Relaxed surfaces of AgGeSiP3 (Cm)

Miller indices refer to the conventional cell with roughly a = 12.8 Å, b = 3.8 Å, c = 5.6 Å, beta = 115.8°. A slab's termination, or an adsorbate's site, needn't be the most stable one. Unless it was free, the lattice is the bulk crystal's, which may come from another functional.

A (010) slab (4 Ag, 4 Ge, 12 P and 4 Si atoms), relaxed in RPBE with the first 12 atoms held:
24
Lattice="5.703 0 0 0.036 11.6475 0 0 0 20.141" pbc="T T F"
P 1.622 0.043 9.114
Si 2.832 1.908 9.114
P 1.464 3.749 9.114
Ag 2.862 5.827 9.114
P 1.354 7.83 9.114
Ge 2.87 9.701 9.114
Ag 5.696 0.003 11.027
P 4.187 2.006 11.027
Ge 5.704 3.877 11.027
P 4.492 5.867 11.027
Si 5.702 7.731 11.027
P 4.334 9.573 11.027
P 4.459 5.882 6.811
P 3.958 2.054 7.149
P 4.071 9.482 7.077
Ge 5.27 3.882 7.647
Ag 5.381 11.618 7.583
Si 5.253 7.739 7.711
Si 2.384 1.915 12.43
Ge 2.436 9.706 12.494
Ag 2.511 5.794 12.558
P 1.124 7.878 12.992
P 1.201 3.658 13.064
P 1.589 0.059 13.33

A (010) slab with N added as an adsorbate (4 Ag, 4 Ge, 1 N, 12 P and 4 Si atoms, net moment 1 μB), relaxed in RPBE with the first 12 atoms held:
25
Lattice="5.703 0 0 0.036 11.6475 0 0 0 20.141" pbc="T T F"
P 4.459 5.882 5.561
P 4.071 9.482 5.827
P 3.958 2.054 5.899
Ag 5.381 11.618 6.333
Ge 5.27 3.882 6.397
Si 5.253 7.739 6.461
P 1.622 0.043 7.864
Si 2.832 1.908 7.864
P 1.464 3.749 7.864
Ag 2.862 5.827 7.864
P 1.354 7.83 7.864
Ge 2.87 9.701 7.864
P 4.121 1.94 9.754
Si 0.084 7.803 9.832
P 4.343 9.629 9.785
Ge 0.031 3.878 9.912
P 4.52 5.92 9.91
Ag 0.222 0.08 10.027
Si 2.287 1.674 11.136
N 1.221 8.244 11.075
Ge 2.716 9.547 11.531
Ag 2.804 5.308 11.6
P 1.177 3.442 11.925
P 1.642 11.539 12.242
P 1.951 7.562 12.473

A (010) slab with N added as an adsorbate (4 Ag, 4 Ge, 1 N, 12 P and 4 Si atoms, net moment 1 μB), relaxed in RPBE with the first 12 atoms held:
25
Lattice="5.703 0 0 0.036 11.6475 0 0 0 20.141" pbc="T T F"
P 4.459 5.882 5.561
P 4.071 9.482 5.827
P 3.958 2.054 5.899
Ag 5.381 11.618 6.333
Ge 5.27 3.882 6.397
Si 5.253 7.739 6.461
P 1.622 0.043 7.864
Si 2.832 1.908 7.864
P 1.464 3.749 7.864
Ag 2.862 5.827 7.864
P 1.354 7.83 7.864
Ge 2.87 9.701 7.864
P 4.176 1.949 9.761
Ge 0.011 3.834 9.817
P 4.295 9.619 9.785
P 4.504 5.864 9.906
Si 0.058 7.752 9.879
Ag 0.221 11.596 10.011
N 1.238 3.256 11.162
Ge 2.394 9.903 11.24
Si 2.547 2.061 11.376
Ag 2.784 6.237 11.637
P 1.113 8.064 11.854
P 1.614 0.173 12.216
P 2.11 3.942 12.51

A (010) slab with N added as an adsorbate (4 Ag, 4 Ge, 1 N, 12 P and 4 Si atoms), relaxed in RPBE with the first 12 atoms held:
25
Lattice="5.703 0 0 0.036 11.6475 0 0 0 20.141" pbc="T T F"
P 4.459 5.882 5.561
P 4.071 9.482 5.827
P 3.958 2.054 5.899
Ag 5.381 11.618 6.333
Ge 5.27 3.882 6.397
Si 5.253 7.739 6.461
P 1.622 0.043 7.864
Si 2.832 1.908 7.864
P 1.464 3.749 7.864
Ag 2.862 5.827 7.864
P 1.354 7.83 7.864
Ge 2.87 9.701 7.864
Ag 5.556 11.622 9.547
P 4.182 2.082 9.735
Si 0.051 7.71 9.826
P 4.256 9.502 9.82
Ge 0.07 3.948 9.863
P 4.45 5.878 9.851
Si 2.618 2.105 11.354
Ag 2.552 5.802 11.492
Ge 2.947 9.147 11.794
P 1.19 3.673 11.93
P 1.045 7.831 11.859
N 2.738 0.747 12.324
P 2.619 11.113 13.24

A (010) slab with N added as an adsorbate (4 Ag, 4 Ge, 1 N, 12 P and 4 Si atoms, net moment 0.3 μB), relaxed in RPBE with the first 12 atoms held:
25
Lattice="5.703 0 0 0.036 11.6475 0 0 0 20.141" pbc="T T F"
P 4.459 5.882 5.561
P 4.071 9.482 5.827
P 3.958 2.054 5.899
Ag 5.381 11.618 6.333
Ge 5.27 3.882 6.397
Si 5.253 7.739 6.461
P 1.622 0.043 7.864
Si 2.832 1.908 7.864
P 1.464 3.749 7.864
Ag 2.862 5.827 7.864
P 1.354 7.83 7.864
Ge 2.87 9.701 7.864
P 4.116 1.985 9.78
Ge 5.658 3.882 9.836
Si 0.175 7.327 9.762
P 4.322 5.788 9.896
P 4.328 10.052 9.961
Ag 0.363 0.307 10.065
N 5.159 8.686 10.599
Ge 2.215 10.305 11.136
Si 2.302 2.105 11.209
Ag 2.074 6.212 11.158
P 1.183 3.91 11.829
P 0.735 8.515 11.849
P 1.604 0.44 12.471

A (010) slab with O added as an adsorbate (4 Ag, 4 Ge, 1 O, 12 P and 4 Si atoms), relaxed in RPBE with the first 12 atoms held:
25
Lattice="5.703 0 0 0.036 11.6475 0 0 0 20.141" pbc="T T F"
P 4.459 5.882 5.561
P 4.071 9.482 5.827
P 3.958 2.054 5.899
Ag 5.381 11.618 6.333
Ge 5.27 3.882 6.397
Si 5.253 7.739 6.461
P 1.622 0.043 7.864
Si 2.832 1.908 7.864
P 1.464 3.749 7.864
Ag 2.862 5.827 7.864
P 1.354 7.83 7.864
Ge 2.87 9.701 7.864
P 4.384 1.889 9.618
P 4.287 9.651 9.817
Ge 0.014 3.92 9.861
P 4.402 5.87 9.874
Si 5.693 7.717 9.857
Ag 0.398 11.609 10.057
O 3.514 1.717 11.016
Ge 2.351 9.716 11.319
Ag 2.449 5.722 11.436
Si 1.949 1.706 11.565
P 1.097 7.84 11.8
P 1.016 3.66 11.965
P 1.347 11.462 12.508

A (010) slab with O added as an adsorbate (4 Ag, 4 Ge, 1 O, 12 P and 4 Si atoms), relaxed in RPBE with the first 12 atoms held:
25
Lattice="5.703 0 0 0.036 11.6475 0 0 0 20.141" pbc="T T F"
P 4.459 5.882 5.561
P 4.071 9.482 5.827
P 3.958 2.054 5.899
Ag 5.381 11.618 6.333
Ge 5.27 3.882 6.397
Si 5.253 7.739 6.461
P 1.622 0.043 7.864
Si 2.832 1.908 7.864
P 1.464 3.749 7.864
Ag 2.862 5.827 7.864
P 1.354 7.83 7.864
Ge 2.87 9.701 7.864
P 4.169 1.929 9.751
Si 0.023 7.741 9.807
P 4.384 9.669 9.796
Ge 0.014 3.899 9.883
P 4.438 5.888 9.861
Ag 0.355 0.045 10.09
Si 2.357 1.804 11.172
Ge 2.506 9.765 11.29
Ag 2.612 5.558 11.512
P 1.285 7.732 11.833
P 1.177 3.543 11.9
P 1.744 0.046 12.364
O 0.3 7.994 12.959

A (010) slab with O added as an adsorbate (4 Ag, 4 Ge, 1 O, 12 P and 4 Si atoms), relaxed in RPBE with the first 12 atoms held:
25
Lattice="5.703 0 0 0.036 11.6475 0 0 0 20.141" pbc="T T F"
P 4.459 5.882 5.561
P 4.071 9.482 5.827
P 3.958 2.054 5.899
Ag 5.381 11.618 6.333
Ge 5.27 3.882 6.397
Si 5.253 7.739 6.461
P 1.622 0.043 7.864
Si 2.832 1.908 7.864
P 1.464 3.749 7.864
Ag 2.862 5.827 7.864
P 1.354 7.83 7.864
Ge 2.87 9.701 7.864
P 4.504 9.688 9.716
P 4.112 1.921 9.779
Si 0.04 7.706 9.832
Ge 5.677 3.909 9.882
P 4.416 5.889 9.854
Ag 0.35 0.082 10.036
O 3.696 9.849 11.119
Si 2.246 1.854 11.168
Ag 2.478 5.816 11.411
Ge 1.921 9.885 11.646
P 1.188 3.673 11.862
P 0.979 7.802 11.869
P 1.337 0.303 12.496

A (010) slab with O added as an adsorbate (4 Ag, 4 Ge, 1 O, 12 P and 4 Si atoms), relaxed in RPBE with the first 12 atoms held:
25
Lattice="5.703 0 0 0.036 11.6475 0 0 0 20.141" pbc="T T F"
P 4.459 5.882 5.561
P 4.071 9.482 5.827
P 3.958 2.054 5.899
Ag 5.381 11.618 6.333
Ge 5.27 3.882 6.397
Si 5.253 7.739 6.461
P 1.622 0.043 7.864
Si 2.832 1.908 7.864
P 1.464 3.749 7.864
Ag 2.862 5.827 7.864
P 1.354 7.83 7.864
Ge 2.87 9.701 7.864
P 4.155 1.904 9.76
P 4.476 5.864 9.83
Si 0.066 7.699 9.833
P 4.374 9.623 9.77
Ge 5.713 3.843 9.921
Ag 0.329 0.026 10.081
Si 2.287 1.64 11.091
Ge 2.51 9.693 11.275
Ag 2.835 6.304 11.549
P 1.078 7.99 11.828
P 1.006 3.296 12.135
P 1.821 11.58 12.378
O 1.954 4.406 12.625

A (010) slab with CO added as an adsorbate (4 Ag, 1 C, 4 Ge, 1 O, 12 P and 4 Si atoms), relaxed in RPBE with the first 12 atoms held:
26
Lattice="5.703 0 0 0.036 11.6475 0 0 0 20.141" pbc="T T F"
P 4.459 5.882 5.561
P 4.071 9.482 5.827
P 3.958 2.054 5.899
Ag 5.381 11.618 6.333
Ge 5.27 3.882 6.397
Si 5.253 7.739 6.461
P 1.622 0.043 7.864
Si 2.832 1.908 7.864
P 1.464 3.749 7.864
Ag 2.862 5.827 7.864
P 1.354 7.83 7.864
Ge 2.87 9.701 7.864
P 4.23 1.963 9.732
P 4.323 9.591 9.777
Ge 0.06 3.896 9.875
P 4.462 5.855 9.876
Si 0.044 7.703 9.856
Ag 0.207 11.6 9.986
Ge 2.452 9.748 11.255
Si 2.631 1.978 11.379
Ag 2.508 5.861 11.415
P 1.127 7.94 11.817
P 1.265 3.691 11.889
P 1.65 0.076 12.154
C 3.715 2.248 12.995
O 4.086 2.304 14.078

A (010) slab with CO added as an adsorbate (4 Ag, 1 C, 4 Ge, 1 O, 12 P and 4 Si atoms), relaxed in RPBE with the first 12 atoms held:
26
Lattice="5.703 0 0 0.036 11.6475 0 0 0 20.141" pbc="T T F"
P 4.459 5.882 5.561
P 4.071 9.482 5.827
P 3.958 2.054 5.899
Ag 5.381 11.618 6.333
Ge 5.27 3.882 6.397
Si 5.253 7.739 6.461
P 1.622 0.043 7.864
Si 2.832 1.908 7.864
P 1.464 3.749 7.864
Ag 2.862 5.827 7.864
P 1.354 7.83 7.864
Ge 2.87 9.701 7.864
P 4.164 1.943 9.742
Si 0.064 7.724 9.847
P 4.401 9.635 9.758
Ge 0.018 3.907 9.891
P 4.452 5.894 9.879
Ag 0.284 0.071 10.058
Si 2.354 1.792 11.145
Ag 2.494 5.682 11.417
Ge 2.677 9.642 11.405
P 1.199 7.855 11.79
P 1.203 3.542 11.884
P 1.768 11.637 12.271
C 4.106 9.078 13.197
O 4.263 9.003 14.327

A (010) slab with CO added as an adsorbate (4 Ag, 1 C, 4 Ge, 1 O, 12 P and 4 Si atoms), relaxed in RPBE with the first 12 atoms held:
26
Lattice="5.703 0 0 0.036 11.6475 0 0 0 20.141" pbc="T T F"
P 4.459 5.882 5.561
P 4.071 9.482 5.827
P 3.958 2.054 5.899
Ag 5.381 11.618 6.333
Ge 5.27 3.882 6.397
Si 5.253 7.739 6.461
P 1.622 0.043 7.864
Si 2.832 1.908 7.864
P 1.464 3.749 7.864
Ag 2.862 5.827 7.864
P 1.354 7.83 7.864
Ge 2.87 9.701 7.864
P 4.181 1.937 9.748
P 4.373 9.631 9.787
Ge 0.024 3.925 9.884
P 4.417 5.881 9.894
Si 0.051 7.696 9.855
Ag 0.286 0.025 10.057
Si 2.369 1.813 11.156
Ge 2.506 9.708 11.29
Ag 2.654 5.75 11.774
P 1.178 7.887 11.796
P 1.223 3.569 11.868
P 1.717 0.014 12.288
C 3.421 5.653 13.95
O 3.235 5.442 15.058
